Relaxed structures: P63/mmc MoTe2(0001) on P63/m Ba4Ta2O9(0001)

6 cells of MoTe2(0001) on 2 of Ba4Ta2O9(0001), with [1-100] along [11-20]; the film is strained by −1.2% and −1.2% in the plane and +1.1% along its normal. The learned potential PET-MAD placed the film on the substrate, for up to three pairs of terminations. DFT then relaxed up to 6 Å on each side of the interface, with the rest of the substrate held and the rest of the film rigid, and the same atoms of each slab alone.

The interface (24 Ba, 24 Mo, 54 O, 12 Ta and 48 Te atoms), relaxed in r2SCAN+rVV10:
162
Lattice="6.0695 0 0 0 10.5126 0 0 0 67.2" pbc="T T F"
Ba 0.036 10.47 7.559
O 2.014 10.033 8.876
O 5.711 1.758 9.044
O 4.799 9.132 9.038
O 1.551 4.026 9.095
O 4.758 4.54 9.126
O 2.607 7.179 9.071
Ba 0.042 6.808 9.39
Ba 3.032 1.915 9.518
Ta 6.051 3.471 9.901
Ta 3.088 8.76 9.879
Ba 3.043 5.264 11.218
O 1.602 8.309 11.344
O 1.175 2.469 11.408
O 4.607 2.931 11.421
O 0.258 5 11.38
O 4.215 7.766 11.374
O 3.35 10.291 11.378
Ba 6.066 0.001 11.475
Ta 0 3.504 12.871
Ta 3.035 8.761 12.871
Ba 3.035 1.752 13.319
Ba 0 7.008 13.319
O 5.654 1.862 13.715
O 1.63 3.966 13.715
O 4.855 4.685 13.715
O 2.619 7.118 13.715
O 4.665 9.222 13.715
O 1.82 9.941 13.715
Ba 0 0 15.489
Ba 3.035 5.256 15.489
O 4.249 0.571 17.263
O 1.405 1.291 17.263
O 3.45 3.394 17.263
O 1.214 5.827 17.263
O 4.439 6.547 17.263
O 0.415 8.651 17.263
Ba 0 3.504 17.66
Ba 3.035 8.761 17.66
Ta 3.035 1.752 18.108
Ta 0 7.008 18.108
Ba 0 0 19.593
O 2.745 0.235 19.593
O 4.494 2.26 19.593
O 1.866 2.762 19.593
Ba 3.035 5.256 19.593
O 5.779 5.491 19.593
O 1.459 7.516 19.593
O 4.9 8.018 19.593
Ta 3.035 1.752 21.079
Ta 0 7.008 21.079
Ba 0 3.504 21.527
Ba 3.035 8.761 21.527
O 4.249 0.571 21.924
O 1.405 1.291 21.924
O 3.45 3.394 21.924
O 1.214 5.827 21.924
O 4.439 6.547 21.924
O 0.415 8.651 21.924
Ba 0 0 23.698
Ba 3.035 5.256 23.698
O 5.654 1.862 25.472
O 1.63 3.966 25.472
O 4.855 4.685 25.472
O 2.619 7.118 25.472
O 4.665 9.222 25.472
O 1.82 9.941 25.472
Ba 3.035 1.752 25.869
Ba 0 7.008 25.869
Ta 0.001 3.503 26.324
Ta 3.034 8.764 26.304
Ba 3.026 5.262 27.695
O 1.167 2.489 27.81
O 4.633 3.046 27.85
O 0.319 5.029 27.799
O 4.203 7.739 27.785
O 1.567 8.208 27.757
O 3.299 10.261 27.802
Ba 0.004 0.007 27.935
Ta 0.047 3.495 29.308
Ta 3.011 8.743 29.286
Ba 6.064 7.188 29.666
Ba 3.069 1.555 29.785
O 1.769 3.855 30.11
O 2.646 7.027 30.11
O 4.57 9.286 30.127
O 1.708 9.816 30.058
O 5.628 1.935 30.156
O 5.071 4.801 30.273
Ba 3.084 5.199 31.576
Te 5.053 1.694 34.58
Te 2.008 3.428 34.627
Te 5.071 5.202 34.636
Te 2.008 6.976 34.626
Te 5.054 8.71 34.579
Te 2.024 10.459 34.577
Mo 3.04 1.684 36.409
Mo 6.057 3.433 36.42
Mo 3.025 5.202 36.414
Mo 6.057 6.971 36.421
Mo 3.04 8.721 36.405
Mo 6.068 10.458 36.393
Te 5.054 1.684 38.223
Te 2.02 3.441 38.22
Te 5.051 5.202 38.224
Te 2.021 6.964 38.219
Te 5.053 8.721 38.222
Te 2.015 10.458 38.215
Te 3.022 1.702 41.733
Te 6.056 3.454 41.733
Te 3.022 5.206 41.733
Te 6.056 6.958 41.733
Te 3.022 8.71 41.733
Te 6.056 10.462 41.733
Mo 5.047 1.701 43.543
Mo 2.012 3.453 43.543
Mo 5.047 5.205 43.543
Mo 2.012 6.957 43.543
Mo 5.047 8.709 43.543
Mo 2.012 10.461 43.543
Te 3.023 1.701 45.353
Te 6.058 3.453 45.353
Te 3.023 5.205 45.353
Te 6.058 6.958 45.353
Te 3.023 8.71 45.353
Te 6.058 10.462 45.353
Te 5.048 1.703 48.927
Te 2.013 3.455 48.927
Te 5.048 5.207 48.927
Te 2.013 6.959 48.927
Te 5.048 8.711 48.927
Te 2.013 10.463 48.927
Mo 3.023 1.703 50.737
Mo 6.058 3.455 50.737
Mo 3.023 5.207 50.737
Mo 6.058 6.959 50.737
Mo 3.023 8.711 50.737
Mo 6.058 10.464 50.737
Te 5.046 1.701 52.547
Te 2.012 3.453 52.547
Te 5.046 5.205 52.547
Te 2.012 6.957 52.547
Te 5.046 8.71 52.547
Te 2.012 10.462 52.547
Te 3.019 1.695 56.046
Te 6.054 3.447 56.046
Te 3.019 5.199 56.046
Te 6.054 6.951 56.046
Te 3.019 8.703 56.046
Te 6.054 10.455 56.046
Mo 5.045 1.695 57.855
Mo 2.01 3.447 57.855
Mo 5.045 5.199 57.855
Mo 2.01 6.951 57.855
Mo 5.045 8.703 57.855
Mo 2.01 10.455 57.855
Te 3.019 1.694 59.657
Te 6.054 3.447 59.657
Te 3.019 5.199 59.657
Te 6.054 6.951 59.657
Te 3.019 8.703 59.657
Te 6.054 10.455 59.657

The strained slab of P63/mmc MoTe2(0001) alone (24 Mo and 48 Te atoms), relaxed in r2SCAN+rVV10:
72
Lattice="6.0695 0 0 0 10.5126 0 0 0 38.4" pbc="T T F"
Te 5.037 1.695 6.684
Te 2.003 3.447 6.683
Te 5.037 5.199 6.683
Te 2.003 6.95 6.683
Te 5.038 8.703 6.684
Te 2.002 10.455 6.684
Mo 3.011 1.695 8.486
Mo 6.046 3.447 8.486
Mo 3.011 5.199 8.486
Mo 6.046 6.951 8.486
Mo 3.012 8.704 8.486
Mo 6.046 10.456 8.487
Te 5.037 1.695 10.295
Te 2.002 3.447 10.294
Te 5.037 5.199 10.294
Te 2.003 6.951 10.294
Te 5.037 8.703 10.295
Te 2.003 10.455 10.294
Te 3.01 1.703 13.793
Te 6.045 3.455 13.793
Te 3.01 5.207 13.793
Te 6.045 6.959 13.793
Te 3.01 8.711 13.793
Te 6.045 10.463 13.793
Mo 5.036 1.702 15.602
Mo 2.001 3.454 15.602
Mo 5.036 5.206 15.602
Mo 2.001 6.958 15.602
Mo 5.036 8.71 15.602
Mo 2.001 10.463 15.602
Te 3.011 1.702 17.413
Te 6.046 3.455 17.413
Te 3.011 5.207 17.413
Te 6.046 6.959 17.413
Te 3.011 8.711 17.413
Te 6.046 10.463 17.413
Te 5.036 1.704 20.987
Te 2.002 3.456 20.987
Te 5.036 5.208 20.987
Te 2.002 6.96 20.987
Te 5.036 8.713 20.987
Te 2.002 10.465 20.987
Mo 3.012 1.704 22.796
Mo 6.046 3.456 22.796
Mo 3.012 5.208 22.796
Mo 6.046 6.961 22.796
Mo 3.012 8.713 22.796
Mo 6.046 10.465 22.796
Te 5.035 1.702 24.607
Te 2 3.454 24.607
Te 5.035 5.207 24.607
Te 2 6.959 24.607
Te 5.035 8.711 24.607
Te 2 10.463 24.607
Te 3.007 1.696 28.106
Te 6.042 3.448 28.106
Te 3.007 5.2 28.106
Te 6.042 6.952 28.106
Te 3.007 8.704 28.106
Te 6.042 10.457 28.106
Mo 5.034 1.696 29.914
Mo 1.999 3.448 29.914
Mo 5.034 5.2 29.914
Mo 1.999 6.952 29.914
Mo 5.034 8.704 29.914
Mo 1.999 10.457 29.914
Te 3.007 1.696 31.717
Te 6.042 3.448 31.717
Te 3.007 5.2 31.717
Te 6.042 6.952 31.717
Te 3.007 8.704 31.717
Te 6.042 10.456 31.717
